Relaxed surfaces of Sr2GaSi (Amm2)

Miller indices refer to the conventional cell with roughly a = 4.2 Å, b = 4.7 Å, c = 11.8 Å. A slab's termination, or an adsorbate's site, needn't be the most stable one. Unless it was free, the lattice is the bulk crystal's, which may come from another functional.

A (100) slab (2 Ga, 2 Si and 4 Sr atoms), relaxed in RPBE with the first 4 atoms held:
8
Lattice="4.7861 0 0 2.3931 5.9953 0 0 0 21.8452" pbc="T T F"
Sr 4.786 0.027 6.455
Ga 2.393 2.499 6.586
Si 2.393 0.896 8.598
Sr 4.786 3.358 8.598
Ga 2.393 2.367 10.841
Sr 2.393 5.893 10.8
Si 2.393 0.864 12.798
Sr 4.786 3.107 13.148

A (100) slab (2 Ga, 2 Si and 4 Sr atoms), relaxed in RPBE with the first 4 atoms held:
8
Lattice="4.7861 0 0 2.3931 5.9953 0 0 0 21.8452" pbc="T T F"
Sr 4.786 3.203 6.271
Si 2.393 0.943 6.604
Sr 4.786 0.011 8.598
Ga 2.393 2.412 8.598
Sr 4.786 3.474 10.699
Si 2.393 0.979 10.937
Ga 2.393 2.655 12.817
Sr 4.786 0.133 12.985

A (100) slab with CO added as an adsorbate (1 C, 4 Ga, 1 O, 4 Si and 8 Sr atoms), relaxed in RPBE with the first 8 atoms held:
18
Lattice="2.3931 5.9953 0 -7.1792 5.9953 0 0 0 21.8452" pbc="T T F"
Sr 0 0.027 6.455
Sr -2.393 6.023 6.455
Ga -2.393 2.499 6.586
Ga -4.786 8.495 6.586
Sr 0 3.358 8.598
Si -4.786 6.892 8.598
Si 0 6.892 8.598
Sr -2.393 9.354 8.598
Sr -2.307 5.897 10.696
Sr 2.298 5.902 10.708
Ga -4.787 8.368 10.713
Ga -2.4 2.396 10.883
Si -4.791 6.504 12.782
Si -0.01 6.857 12.818
Sr 0.048 3.229 13.153
Sr -2.447 8.993 13.201
C -4.844 7.75 13.985
O -4.856 8.796 14.666

A (100) slab with CO added as an adsorbate (1 C, 4 Ga, 1 O, 4 Si and 8 Sr atoms), relaxed in RPBE with the first 8 atoms held:
18
Lattice="2.3931 5.9953 0 -7.1792 5.9953 0 0 0 21.8452" pbc="T T F"
Sr 0 0.027 6.455
Sr -2.393 6.023 6.455
Ga -2.393 2.499 6.586
Ga -4.786 8.495 6.586
Sr 0 3.358 8.598
Si -4.786 6.892 8.598
Si 0 6.892 8.598
Sr -2.393 9.354 8.598
Sr -2.438 5.917 10.744
Ga -4.766 8.403 10.717
Ga -2.417 2.333 10.751
Sr -4.778 11.886 10.775
Si 0.076 6.837 12.717
Sr -0.46 3.498 13.118
Si -4.822 6.794 13.075
Sr -2.265 8.986 13.162
C -3.561 5.656 13.426
O -2.759 4.702 13.66

A (100) slab (4 Ga, 4 Si and 8 Sr atoms), relaxed in RPBE with the first 8 atoms held:
16
Lattice="2.3931 5.9953 0 -7.1792 5.9953 0 0 0 21.8452" pbc="T T F"
Sr 0 0.027 6.455
Sr -2.393 6.023 6.455
Ga -2.393 2.499 6.586
Ga -4.786 8.495 6.586
Sr 0 3.358 8.598
Si -4.786 6.892 8.598
Si 0 6.892 8.598
Sr -2.393 9.354 8.598
Ga -2.404 2.359 10.842
Sr -2.395 5.887 10.798
Ga -4.776 8.355 10.833
Sr -4.783 11.891 10.798
Si 0.006 6.836 12.789
Si -4.788 6.856 12.788
Sr -0.003 3.124 13.128
Sr -2.39 9.097 13.142
